Relaxed structures: Ra2ScSbO6

In Ra2ScSbO6, one Sc atom in 4 was replaced by Mg, Ti or Hf. All runs used one cell of 40 atoms, in which the atoms and the lattice relaxed.

Ra2ScSbO6 (Fm-3m), relaxed in r2SCAN (our DFT code):
{"group": "Fm-3m", "cell": {"a": 8.324}, "sites": [["O", "24e", 0, 0, 0.2576], ["Ra", "8c", 0.25, 0.25, 0.25], ["Sb", "4b", 0, 0, 0.5], ["Sc", "4a", 0, 0, 0]]}

Ra2ScSbO6 (Fm-3m), relaxed in LDA (our DFT code):
{"group": "Fm-3m", "cell": {"a": 8.208}, "sites": [["O", "24e", 0, 0, 0.256], ["Ra", "8c", 0.25, 0.25, 0.25], ["Sb", "4b", 0, 0, 0.5], ["Sc", "4a", 0, 0, 0]]}

Ra2ScSbO6 (Fm-3m), relaxed in r2SCAN+rVV10 (our DFT code):
{"group": "Fm-3m", "cell": {"a": 8.297}, "sites": [["O", "24e", 0, 0, 0.2574], ["Ra", "8c", 0.25, 0.25, 0.25], ["Sb", "4b", 0, 0, 0.5], ["Sc", "4a", 0, 0, 0]]}

Mg substituting for Sc in Ra2ScSbO6 (Fm-3m), 1 in 4, spin-polarized, relaxed in r2SCAN (our DFT code):
{"group": "Pm-3m", "cell": {"a": 8.329}, "sites": [["Mg", "1a", 0, 0, 0], ["O", "6e", 0, 0, 0.2612], ["O", "6f", 0.2579, 0.5, 0.5], ["O", "12h", 0, 0.2433, 0.5], ["Ra", "8g", 0.248, 0.248, 0.248], ["Sb", "1b", 0.5, 0.5, 0.5], ["Sb", "3d", 0, 0, 0.5], ["Sc", "3c", 0, 0.5, 0.5]]}

Mg substituting for Sc in Ra2ScSbO6 (Fm-3m), 1 in 4, spin-polarized, relaxed in PBEsol (VASP):
{"group": "Pm-3m", "cell": {"a": 8.294}, "sites": [["Mg", "1a", 0, 0, 0], ["O", "6e", 0, 0, 0.2593], ["O", "6f", 0.2565, 0.5, 0.5], ["O", "12h", 0, 0.2443, 0.5], ["Ra", "8g", 0.248, 0.248, 0.248], ["Sb", "1b", 0.5, 0.5, 0.5], ["Sb", "3d", 0, 0, 0.5], ["Sc", "3c", 0, 0.5, 0.5]]}

Mg substituting for Sc in Ra2ScSbO6 (Fm-3m), 1 in 4, spin-polarized, relaxed in LDA (our DFT code):
{"group": "Pm-3m", "cell": {"a": 8.209}, "sites": [["Mg", "1a", 0, 0, 0], ["O", "6e", 0, 0, 0.2589], ["O", "6f", 0.2561, 0.5, 0.5], ["O", "12h", 0, 0.2448, 0.5], ["Ra", "8g", 0.2479, 0.2479, 0.2479], ["Sb", "1b", 0.5, 0.5, 0.5], ["Sb", "3d", 0, 0, 0.5], ["Sc", "3c", 0, 0.5, 0.5]]}

Mg substituting for Sc in Ra2ScSbO6 (Fm-3m), 1 in 4, spin-polarized, relaxed in r2SCAN+rVV10 (our DFT code):
{"group": "Pm-3m", "cell": {"a": 8.3}, "sites": [["Mg", "1a", 0, 0, 0], ["O", "6e", 0, 0, 0.2606], ["O", "6f", 0.2576, 0.5, 0.5], ["O", "12h", 0, 0.2434, 0.5], ["Ra", "8g", 0.248, 0.248, 0.248], ["Sb", "1b", 0.5, 0.5, 0.5], ["Sb", "3d", 0, 0, 0.5], ["Sc", "3c", 0, 0.5, 0.5]]}

Ti substituting for Sc in Ra2ScSbO6 (Fm-3m), 1 in 4, relaxed in r2SCAN (our DFT code):
{"group": "Pm-3m", "cell": {"a": 8.325}, "sites": [["O", "6e", 0, 0, 0.2448], ["O", "6f", 0.2579, 0.5, 0.5], ["O", "12h", 0, 0.2437, 0.5], ["Ra", "8g", 0.2499, 0.2499, 0.2499], ["Sb", "1b", 0.5, 0.5, 0.5], ["Sb", "3d", 0, 0, 0.5], ["Sc", "3c", 0, 0.5, 0.5], ["Ti", "1a", 0, 0, 0]]}

Ti substituting for Sc in Ra2ScSbO6 (Fm-3m), 1 in 4, relaxed in PBEsol (VASP):
{"group": "Pm-3m", "cell": {"a": 8.29}, "sites": [["O", "6e", 0, 0, 0.2436], ["O", "6f", 0.2564, 0.5, 0.5], ["O", "12h", 0, 0.2453, 0.5], ["Ra", "8g", 0.2499, 0.2499, 0.2499], ["Sb", "1b", 0.5, 0.5, 0.5], ["Sb", "3d", 0, 0, 0.5], ["Sc", "3c", 0, 0.5, 0.5], ["Ti", "1a", 0, 0, 0]]}

Ti substituting for Sc in Ra2ScSbO6 (Fm-3m), 1 in 4, relaxed in LDA (our DFT code):
{"group": "Pm-3m", "cell": {"a": 8.21}, "sites": [["O", "6e", 0, 0, 0.2433], ["O", "6f", 0.2563, 0.5, 0.5], ["O", "12h", 0, 0.2457, 0.5], ["Ra", "8g", 0.25, 0.25, 0.25], ["Sb", "1b", 0.5, 0.5, 0.5], ["Sb", "3d", 0, 0, 0.5], ["Sc", "3c", 0, 0.5, 0.5], ["Ti", "1a", 0, 0, 0]]}

Ti substituting for Sc in Ra2ScSbO6 (Fm-3m), 1 in 4, relaxed in r2SCAN+rVV10 (our DFT code):
{"group": "Pm-3m", "cell": {"a": 8.297}, "sites": [["O", "6e", 0, 0, 0.2449], ["O", "6f", 0.2577, 0.5, 0.5], ["O", "12h", 0, 0.2441, 0.5], ["Ra", "8g", 0.2499, 0.2499, 0.2499], ["Sb", "1b", 0.5, 0.5, 0.5], ["Sb", "3d", 0, 0, 0.5], ["Sc", "3c", 0, 0.5, 0.5], ["Ti", "1a", 0, 0, 0]]}

Hf substituting for Sc in Ra2ScSbO6 (Fm-3m), 1 in 4, relaxed in r2SCAN (our DFT code):
{"group": "Pm-3m", "cell": {"a": 8.369}, "sites": [["Hf", "1a", 0, 0, 0], ["O", "6e", 0, 0, 0.2505], ["O", "6f", 0.2589, 0.5, 0.5], ["O", "12h", 0, 0.2446, 0.5], ["Ra", "8g", 0.2521, 0.2521, 0.2521], ["Sb", "1b", 0.5, 0.5, 0.5], ["Sb", "3d", 0, 0, 0.5], ["Sc", "3c", 0, 0.5, 0.5]]}

Hf substituting for Sc in Ra2ScSbO6 (Fm-3m), 1 in 4, relaxed in PBEsol (VASP):
{"group": "Pm-3m", "cell": {"a": 8.332}, "sites": [["Hf", "1a", 0, 0, 0], ["O", "6e", 0, 0, 0.2494], ["O", "6f", 0.2576, 0.5, 0.5], ["O", "12h", 0, 0.2459, 0.5], ["Ra", "8g", 0.2521, 0.2521, 0.2521], ["Sb", "1b", 0.5, 0.5, 0.5], ["Sb", "3d", 0, 0, 0.5], ["Sc", "3c", 0, 0.5, 0.5]]}

Hf substituting for Sc in Ra2ScSbO6 (Fm-3m), 1 in 4, relaxed in LDA (our DFT code):
{"group": "Pm-3m", "cell": {"a": 8.254}, "sites": [["Hf", "1a", 0, 0, 0], ["O", "6e", 0, 0, 0.2499], ["O", "6f", 0.2575, 0.5, 0.5], ["O", "12h", 0, 0.2466, 0.5], ["Ra", "8g", 0.2522, 0.2522, 0.2522], ["Sb", "1b", 0.5, 0.5, 0.5], ["Sb", "3d", 0, 0, 0.5], ["Sc", "3c", 0, 0.5, 0.5]]}

Hf substituting for Sc in Ra2ScSbO6 (Fm-3m), 1 in 4, relaxed in r2SCAN+rVV10 (our DFT code):
{"group": "Pm-3m", "cell": {"a": 8.341}, "sites": [["Hf", "1a", 0, 0, 0], ["O", "6e", 0, 0, 0.2505], ["O", "6f", 0.2588, 0.5, 0.5], ["O", "12h", 0, 0.2449, 0.5], ["Ra", "8g", 0.2521, 0.2521, 0.2521], ["Sb", "1b", 0.5, 0.5, 0.5], ["Sb", "3d", 0, 0, 0.5], ["Sc", "3c", 0, 0.5, 0.5]]}
